Relaxed surfaces of SnGe5O12 (P-31m)

Miller indices refer to the conventional cell with roughly a = 4.8 Å, c = 8.6 Å. A slab's termination, or an adsorbate's site, needn't be the most stable one. Unless it was free, the lattice is the bulk crystal's, which may come from another functional.

A (10-13) slab (25 Ge, 60 O and 5 Sn atoms), relaxed in r2SCAN with the first 36 atoms held:
90
Lattice="4.8223 0 0 2.4112 15.1911 0 0 0 26.1428" pbc="T T F"
O 4.131 8.974 11.021
Ge 4.822 10.711 11.092
O 5.627 12.424 11.132
Ge 4.822 14.176 11.223
O 1.607 0.736 11.313
Ge 2.411 2.45 11.353
O 3.102 4.187 11.424
O 1.551 7.745 11.863
O 3.216 11.278 11.918
Ge 4.822 1.302 12.14
O 6.431 14.778 12.101
O 0.86 2.958 12.266
Sn 4.822 4.858 12.403
O 3.962 6.758 12.54
Ge 4.822 8.414 12.667
O 5.624 10.129 12.706
O 3.271 1.971 12.943
O 4.018 13.629 12.889
O 1.72 5.53 13.383
Ge 2.411 7.266 13.454
O 3.216 8.98 13.494
Ge 2.411 10.731 13.584
O 6.429 12.483 13.675
Ge 2.411 14.197 13.715
O 0.691 0.742 13.786
O 3.962 4.301 14.225
O 5.627 7.834 14.279
O 4.02 11.334 14.463
Ge 4.822 13.049 14.502
O 5.682 14.705 14.628
Sn 2.411 1.414 14.765
O 1.551 3.314 14.902
Ge 2.411 4.97 15.028
O 3.213 6.685 15.067
O 6.429 10.185 15.251
O 3.271 13.718 15.305
O 5.323 9.717 6.878
O 4.036 12.784 7.091
O 6.433 14.362 7.133
O 4.349 6.665 7.154
Ge 4.567 8.321 7.646
O 3.917 1.781 7.905
Sn 5.058 11.363 7.897
O 1.388 0.233 7.977
Ge 2.988 13.798 8.087
Ge 3.104 0.227 8.182
O 1.511 5.103 8.224
O 3.095 8.967 8.273
O 6.705 12.243 8.556
Ge 4.867 5.94 8.766
O 3.936 4.247 8.858
Ge 4.749 2.693 9.109
O 5.564 7.702 9.059
O 3.966 11.118 9.549
O 1.625 2.883 9.655
O 5.738 14.636 9.72
Ge 2.369 4.868 9.764
O 3.306 6.444 9.782
Sn 2.421 8.33 10.045
O 6.334 10.248 10.11
O 3.34 13.539 10.079
Ge 2.415 11.933 10.305
O 4.004 1.888 10.559
O 5.633 5.369 10.604
Ge 4.837 3.813 15.82
O 5.67 5.501 15.877
Ge 4.827 7.29 15.964
O 3.984 2.157 16.061
Ge 4.892 10.643 16.115
O 4.016 9.01 16.168
O 5.435 12.586 16.201
O 1.419 0.908 16.42
O 3.211 4.505 16.608
O 1.605 7.829 16.829
Sn 2.426 12.847 16.948
O 3.406 11.146 17.133
Ge 2.423 9.541 17.183
O 0.7 3.469 17.536
O 4.22 6.697 17.555
O 5.836 10.51 17.658
Ge 1.8 0.163 17.948
Ge 4.371 1.807 17.899
O 3.542 0.16 17.993
Ge 2.279 4.09 18.083
Ge 2.656 7.101 18.163
O 3.555 13.75 18.232
O 3.227 2.838 18.813
O 2.822 8.729 18.779
O 2.061 5.616 18.922
O 0.859 1.257 18.96

A (0001) slab (20 Ge, 48 O and 4 Sn atoms), relaxed in r2SCAN:
72
Lattice="4.8223 0 0 0 8.3525 0 0 0 31.4614" pbc="T T F"
O 1.709 0 8.101
O 3.973 1.43 8.053
O 1.515 2.633 8.104
O 4.077 4.176 8.064
O 1.515 5.719 8.104
O 3.973 6.922 8.053
Ge 0.022 0 8.702
Ge 0.007 2.893 8.974
Ge 0.007 5.46 8.974
Ge 2.409 1.503 9.072
Ge 2.409 6.849 9.072
O 3.301 0 10.057
O 0.756 1.273 10.108
O 0.756 7.079 10.108
O 3.292 2.677 10.196
O 0.712 4.176 10.225
O 3.292 5.676 10.196
Sn 2.428 4.176 11.325
Sn 4.819 0 11.587
O 1.772 0 12.616
O 3.946 1.507 12.635
O 1.544 2.665 12.591
O 4.118 4.176 12.615
O 1.544 5.688 12.591
O 3.946 6.845 12.635
Ge 0.007 2.801 13.64
Ge 0.007 5.551 13.64
Ge 2.404 1.409 13.682
Ge 2.404 6.943 13.682
O 3.214 0 14.667
O 0.796 1.391 14.658
O 3.219 2.789 14.667
O 0.811 4.176 14.655
O 3.219 5.563 14.667
O 0.796 6.961 14.658
Ge 4.812 0 15.737
Ge 2.421 4.176 15.724
O 1.6 0 16.806
O 4.014 1.387 16.795
O 1.616 2.785 16.804
O 4.02 4.176 16.794
O 1.616 5.567 16.804
O 4.014 6.966 16.795
Ge 2.404 1.375 17.821
Ge 0.007 2.767 17.779
Ge 0.007 5.585 17.779
Ge 2.404 6.978 17.821
O 3.116 0 18.847
O 3.288 2.669 18.827
O 0.639 4.176 18.846
O 3.288 5.683 18.827
O 0.867 1.511 18.87
O 0.867 6.841 18.87
Sn 2.415 4.176 19.874
Sn 4.805 0 20.136
O 1.699 0 21.237
O 3.942 1.5 21.265
O 3.942 6.853 21.265
O 1.655 2.903 21.353
O 3.933 4.176 21.404
O 1.655 5.449 21.353
Ge 0.002 2.673 22.389
Ge 0.002 5.679 22.389
Ge 2.404 1.284 22.487
Ge 2.404 7.069 22.487
Ge 2.39 4.176 22.759
O 3.156 0 23.398
O 0.896 1.543 23.357
O 3.26 2.746 23.408
O 0.702 4.176 23.361
O 3.26 5.606 23.408
O 0.896 6.81 23.357

A (10-13) slab (25 Ge, 60 O and 5 Sn atoms), relaxed in r2SCAN with the first 37 atoms held:
90
Lattice="4.8223 0 0 2.4112 15.1911 0 0 0 27.4788" pbc="T T F"
Sn 2.411 1.414 11.378
O 1.551 3.314 11.515
Ge 2.411 4.97 11.641
O 3.213 6.685 11.68
O 6.429 10.185 11.863
O 3.271 13.718 11.918
O 4.131 2.085 12.357
Ge 4.822 3.822 12.428
O 5.627 5.535 12.468
Ge 4.822 7.287 12.559
O 4.018 9.039 12.649
Ge 4.822 10.752 12.689
O 5.513 12.489 12.76
O 1.551 0.857 13.199
O 3.216 4.39 13.254
O 1.609 7.889 13.437
Ge 2.411 9.604 13.476
O 3.271 11.26 13.603
Sn 2.411 13.161 13.739
O 6.373 15.061 13.876
Ge 4.822 1.526 14.003
O 0.802 3.24 14.042
O 4.018 6.74 14.225
O 5.682 10.273 14.279
O 4.131 13.832 14.719
Ge 2.411 0.378 14.79
O 3.216 2.091 14.83
Ge 2.411 3.843 14.92
O 1.607 5.594 15.011
Ge 2.411 7.308 15.051
O 3.102 9.045 15.122
O 0.805 0.945 15.615
O 6.373 12.603 15.561
O 4.02 4.445 15.799
Ge 4.822 6.16 15.838
O 5.682 7.816 15.964
Sn 4.822 9.716 16.101
O 3.918 1.814 7.161
O 1.644 0.878 7.81
Ge 4.864 14.337 7.822
O 3.281 4.332 7.946
Ge 2.649 2.661 8.09
O 1.477 7.701 8.484
Ge 4.892 1.331 8.601
O 0.959 3.109 8.616
O 6.565 14.758 8.649
Sn 4.781 4.903 9.097
O 4.016 6.828 9.068
O 5.798 10.189 9.259
Ge 5.032 8.552 9.408
O 4.018 13.559 9.483
O 3.368 1.999 9.632
Ge 2.462 7.238 9.92
O 3.33 9.061 9.884
O 1.741 5.5 9.966
O 6.459 12.477 10.203
O 0.767 0.771 10.311
Ge 2.332 10.701 10.302
Ge 2.454 14.224 10.298
O 3.962 4.302 10.856
O 5.691 7.833 10.956
O 4.009 11.316 11.028
Ge 4.833 13.046 11.09
O 5.702 14.698 11.182
O 3.907 11.616 16.339
Ge 4.813 13.253 16.419
O 5.629 15.047 16.421
O 1.554 3.292 16.513
O 3.288 6.83 16.61
Ge 0.07 0.391 17.169
O 6.394 10.344 17.218
Ge 2.332 12.127 17.295
O 3.19 13.873 17.256
Ge 4.779 3.877 17.545
O 5.493 5.599 17.502
O 3.918 2.077 17.588
O 3.907 9.147 17.896
O 5.662 12.918 17.954
Ge 2.221 2.561 18.056
O 1.425 0.953 18.213
O 3.229 4.293 18.413
Sn 2.499 6.206 18.375
O 1.528 7.919 18.703
Ge 2.343 9.849 18.911
O 2.889 11.558 18.919
O 0.949 3.406 18.987
Ge 4.691 8.403 19.384
O 3.985 6.784 19.585
O 5.714 9.739 20.093
O 3.387 9.33 20.338

A (10-12) slab (20 Ge, 48 O and 4 Sn atoms), relaxed in r2SCAN:
72
Lattice="4.8223 0 0 0 11.9818 0 0 0 25.7681" pbc="T T F"
O 3.897 2.765 7.145
O 1.453 8.818 7.285
O 3.314 5.413 7.441
O 0.951 11.398 7.626
Ge 2.683 3.815 7.913
O 1.658 1.83 8.035
O 4.015 8.059 8.02
Ge 0.189 9.829 8.048
O 0.976 4.263 8.28
O 3.307 10.408 8.414
Ge 2.294 0.155 8.54
Sn 4.797 6.19 8.472
Ge 0.067 2.498 8.621
Ge 2.467 8.659 8.75
O 3.982 0.868 9.11
O 1.742 6.954 9.178
O 3.376 3.468 9.544
O 0.857 9.426 9.707
O 1.579 11.905 10.21
O 3.956 5.98 10.318
O 0.721 2.377 10.439
O 3.227 8.474 10.556
Ge 4.791 0.709 10.837
Ge 2.405 6.825 10.941
O 1.537 5.145 11.097
O 3.99 10.983 11.117
Sn 2.404 3.258 11.349
Ge 4.817 9.248 11.367
O 3.256 1.37 11.624
O 0.807 7.506 11.636
Ge 0.003 5.821 11.949
Ge 2.401 11.699 11.878
O 4.138 4.092 12.197
O 1.604 10.007 12.157
O 0.838 0.538 12.505
O 3.212 6.537 12.646
O 4.022 9.029 13.122
O 1.574 3.047 13.263
O 0.807 5.56 13.612
O 3.096 11.474 13.571
Ge 2.408 9.746 13.819
Ge 0.011 3.868 13.891
O 3.978 2.215 14.144
O 1.604 8.06 14.132
Sn 0.007 0.326 14.419
Ge 2.416 6.319 14.401
O 3.243 4.584 14.651
O 0.874 10.421 14.672
Ge 0.006 8.742 14.827
Ge 2.442 2.876 14.931
O 4.006 7.092 15.212
O 1.69 1.208 15.329
O 3.277 9.587 15.45
O 0.832 3.662 15.558
O 1.554 6.141 16.061
O 3.858 0.117 16.224
O 0.669 8.613 16.59
O 3.251 2.717 16.658
Ge 4.767 6.908 17.018
Ge 2.345 1.087 17.147
Ge 0.117 3.43 17.228
Sn 2.436 9.377 17.296
O 3.926 5.158 17.354
O 1.435 11.304 17.488
O 0.753 1.755 17.733
Ge 2.222 5.737 17.72
O 3.218 7.508 17.748
Ge 4.551 11.752 17.855
O 1.46 4.169 18.142
O 3.919 10.154 18.327
O 0.958 6.749 18.483
O 3.336 0.82 18.623

A (11-20) slab (25 Ge, 60 O and 5 Sn atoms), relaxed in r2SCAN:
90
Lattice="8.3525 0 0 0 8.5907 0 0 0 25.6448" pbc="T T F"
O 1.348 0.742 6.965
O 6.675 1.169 7.043
O 4.049 1.651 6.978
O 3.89 5.679 7.018
O 1.016 4.965 7.075
O 6.583 5.383 7.107
Ge 2.547 1.678 7.849
Ge 2.388 5.777 7.875
Sn 8.122 0.204 8.019
Ge 5.474 2.104 7.999
Ge 7.907 4.652 8.034
Ge 5.31 6.281 8.027
O 1.501 7.167 8.643
O 4.327 7.628 8.603
O 1.606 2.969 8.657
O 7.068 3.191 8.664
O 6.939 7.348 8.737
O 4.374 3.332 8.798
O 2.773 1 9.534
O 5.767 1.202 9.572
O 2.781 5.251 9.584
O 8.33 5.344 9.649
O 5.59 5.428 9.639
O 0.071 1.187 9.75
Ge 1.551 2.221 10.335
Ge 7.077 2.27 10.398
Ge 4.292 4.222 10.374
Ge 1.494 6.391 10.359
Ge 7.026 6.435 10.386
Sn 4.303 8.544 10.392
O 0.112 7.436 11.026
O 0.138 3.241 11.152
O 2.905 3.189 11.185
O 5.712 3.248 11.214
O 2.788 7.374 11.219
O 5.791 7.438 11.284
O 1.595 1.182 11.928
O 6.982 1.195 11.939
O 1.477 5.365 11.977
O 4.269 5.351 11.982
O 7.066 5.377 11.987
O 4.279 1.182 12.108
Ge 2.877 2.22 12.803
Ge 5.671 2.227 12.788
Ge 0.103 4.286 12.794
Ge 5.671 6.344 12.8
Ge 2.877 6.351 12.785
Sn 0.109 8.581 12.794
O 4.279 7.389 13.48
O 1.477 3.206 13.611
O 4.269 3.22 13.606
O 7.066 3.194 13.601
O 6.982 7.376 13.649
O 1.595 7.389 13.66
O 5.791 1.133 14.304
O 2.788 1.197 14.369
O 0.138 5.33 14.435
O 5.712 5.323 14.374
O 2.905 5.382 14.403
O 0.112 1.135 14.562
Sn 4.303 0.027 15.196
Ge 7.026 2.136 15.202
Ge 1.494 2.18 15.229
Ge 4.292 4.349 15.214
Ge 7.077 6.301 15.19
Ge 1.551 6.35 15.253
O 0.071 7.384 15.838
O 5.59 3.144 15.949
O 8.33 3.227 15.939
O 2.781 3.32 16.004
O 5.767 7.37 16.016
O 2.773 7.571 16.054
O 4.374 5.239 16.79
O 6.939 1.223 16.851
O 1.501 1.404 16.945
O 7.068 5.38 16.924
O 1.606 5.603 16.931
O 4.327 0.943 16.985
Ge 5.31 2.291 17.561
Ge 7.907 3.92 17.554
Ge 5.474 6.468 17.589
Sn 8.122 8.367 17.569
Ge 2.388 2.795 17.713
Ge 2.547 6.893 17.739
O 6.583 3.188 18.481
O 1.016 3.606 18.513
O 6.675 7.403 18.544
O 3.89 2.892 18.569
O 4.049 6.92 18.61
O 1.348 7.829 18.623
